Relaxed surfaces of HgAu3 (Pm-3m)

Miller indices refer to the conventional cell with roughly a = 4.2 Å. A slab's termination, or an adsorbate's site, needn't be the most stable one. Unless it was free, the lattice is the bulk crystal's, which may come from another functional.

A (111) slab (21 Au and 7 Hg atoms), relaxed in PBEsol:
28
Lattice="5.8607 0 0 2.9303 5.0755 0 0 0 28.5756" pbc="T T F"
Hg 0 0 6.778
Au 2.93 0.016 7.133
Au 1.479 2.53 7.133
Au 4.381 2.53 7.133
Au 1.448 0.836 9.515
Au 4.413 0.836 9.515
Au 2.93 3.404 9.515
Hg 5.861 3.384 9.483
Hg 2.93 1.692 11.889
Au 5.861 1.699 11.895
Au 4.402 4.226 11.895
Au 7.32 4.226 11.895
Hg 0 0 14.288
Au 2.93 0 14.288
Au 1.465 2.538 14.288
Au 4.396 2.538 14.288
Au 1.471 0.85 16.681
Au 4.389 0.85 16.681
Au 2.93 3.376 16.681
Hg 5.861 3.384 16.687
Hg 2.93 1.692 19.092
Au 5.861 1.672 19.061
Au 4.378 4.24 19.061
Au 7.343 4.24 19.061
Au 4.41 2.546 21.443
Au 7.312 2.546 21.443
Au 5.861 5.059 21.443
Hg 0 0 21.797

A (211) slab (42 Au and 14 Hg atoms), relaxed in PBEsol with the first 20 atoms held:
56
Lattice="5.8607 0 0 0 14.3556 0 0 0 26.0628" pbc="T T F"
Hg 0 4.785 11.34
Au 2.93 4.785 11.34
Hg 0 11.963 11.34
Au 2.93 11.963 11.34
Au 1.465 0 12.185
Au 4.396 0 12.185
Au 1.465 7.178 12.185
Au 4.396 7.178 12.185
Au 0 2.393 13.031
Hg 2.93 2.393 13.031
Au 0 9.57 13.031
Hg 2.93 9.57 13.031
Au 1.465 4.785 13.877
Au 4.396 4.785 13.877
Au 1.465 11.963 13.877
Au 4.396 11.963 13.877
Hg 0 0 14.723
Au 2.93 0 14.723
Hg 0 7.178 14.723
Au 2.93 7.178 14.723
Au 1.439 1.056 7.511
Au 4.421 1.056 7.511
Hg 0 3.437 7.561
Au 1.423 12.717 7.815
Au 4.437 12.717 7.815
Au 2.93 3.219 8.147
Hg 0 10.329 8.175
Au 2.93 10.554 8.425
Au 1.478 5.374 8.909
Au 4.383 5.374 8.909
Hg 2.93 7.741 8.862
Au 0 7.534 9.618
Au 0 0.03 9.733
Hg 2.93 14.26 9.681
Au 1.455 2.423 10.494
Au 4.405 2.423 10.494
Au 1.478 9.616 10.591
Au 4.382 9.616 10.591
Au 1.478 9.525 15.471
Au 4.382 9.525 15.471
Au 1.455 2.362 15.569
Au 4.405 2.362 15.569
Au 0 4.756 16.329
Hg 2.93 4.88 16.382
Au 0 11.606 16.445
Hg 2.93 11.4 17.201
Au 1.478 13.767 17.153
Au 4.383 13.767 17.153
Au 2.93 8.587 17.638
Au 2.93 1.566 17.915
Hg 0 8.812 17.888
Au 1.423 6.424 18.248
Au 4.437 6.424 18.248
Hg 0 1.349 18.502
Au 1.439 3.729 18.551
Au 4.421 3.729 18.551

A (110) slab (30 Au and 10 Hg atoms), relaxed in PBEsol:
40
Lattice="5.8607 0 0 0 8.2882 0 0 0 28.8717" pbc="T T F"
Au 1.453 6.216 7.499
Au 4.408 6.216 7.499
Hg 0 0.216 8.168
Hg 0 3.928 8.168
Au 2.93 4.154 8.6
Au 2.93 8.278 8.6
Au 1.45 2.072 9.776
Au 4.41 2.072 9.776
Au 1.442 6.216 10.278
Au 4.419 6.216 10.278
Au 0 0.105 11.411
Au 0 4.039 11.411
Hg 2.93 0.092 11.482
Hg 2.93 4.053 11.482
Au 1.453 2.072 12.941
Au 4.408 2.072 12.941
Au 1.464 6.216 13.036
Au 4.397 6.216 13.036
Hg 0 0 14.436
Au 2.93 0 14.436
Hg 0 4.144 14.436
Au 2.93 4.144 14.436
Au 1.464 2.072 15.835
Au 4.397 2.072 15.835
Au 1.453 6.216 15.93
Au 4.408 6.216 15.93
Hg 2.93 4.236 17.389
Hg 2.93 8.197 17.389
Au 0 4.249 17.461
Au 0 8.183 17.461
Au 1.442 2.072 18.594
Au 4.419 2.072 18.594
Au 1.45 6.216 19.095
Au 4.41 6.216 19.095
Au 2.93 0.01 20.271
Au 2.93 4.134 20.271
Hg 0 4.36 20.703
Hg 0 8.072 20.703
Au 1.453 2.072 21.373
Au 4.408 2.072 21.373

A (221) slab (48 Au and 16 Hg atoms), relaxed in PBEsol with the first 20 atoms held:
64
Lattice="5.8607 0 0 0 17.582 0 0 0 25.271" pbc="T T F"
Au 1.465 4.396 11.254
Au 4.396 4.396 11.254
Au 1.465 13.187 11.254
Au 4.396 13.187 11.254
Hg 0 1.954 11.945
Au 2.93 1.954 11.945
Au 0 10.745 11.945
Hg 2.93 10.745 11.945
Au 1.465 8.303 12.635
Au 4.396 8.303 12.635
Au 1.465 17.094 12.635
Au 4.396 17.094 12.635
Hg 0 5.861 13.326
Au 2.93 5.861 13.326
Au 0 14.652 13.326
Hg 2.93 14.652 13.326
Au 1.465 3.419 14.017
Au 4.396 3.419 14.017
Au 1.465 12.21 14.017
Au 4.396 12.21 14.017
Au 1.419 1.106 7.319
Au 4.442 1.106 7.319
Hg 2.93 16.299 7.37
Hg 2.93 3.33 7.662
Hg 0 7.797 7.782
Au 0 16.379 7.806
Au 2.93 7.729 8.06
Au 1.495 14.128 8.519
Au 4.365 14.128 8.519
Au 1.413 5.384 8.606
Au 4.447 5.384 8.606
Hg 0 11.742 8.77
Au 0 2.948 9.07
Au 2.93 11.798 9.157
Au 1.444 9.461 9.731
Au 4.416 9.461 9.731
Au 1.493 0.538 9.982
Au 4.368 0.538 9.982
Au 2.93 15.682 10.55
Au 0 6.946 10.619
Hg 0 15.636 10.558
Hg 2.93 6.858 10.664
Hg 2.93 0.956 14.607
Au 0 0.868 14.652
Au 2.93 9.714 14.721
Hg 0 9.761 14.713
Au 1.493 7.276 15.289
Au 4.368 7.276 15.289
Au 1.444 15.936 15.54
Au 4.416 15.936 15.54
Au 2.93 13.598 16.114
Au 0 4.866 16.201
Hg 0 13.654 16.501
Au 1.413 2.43 16.665
Au 4.447 2.43 16.665
Au 1.495 11.268 16.752
Au 4.365 11.268 16.752
Au 2.93 0.085 17.211
Hg 0 0.017 17.489
Au 0 9.017 17.465
Hg 2.93 4.484 17.609
Hg 2.93 9.097 17.901
Au 1.419 6.708 17.952
Au 4.442 6.708 17.952
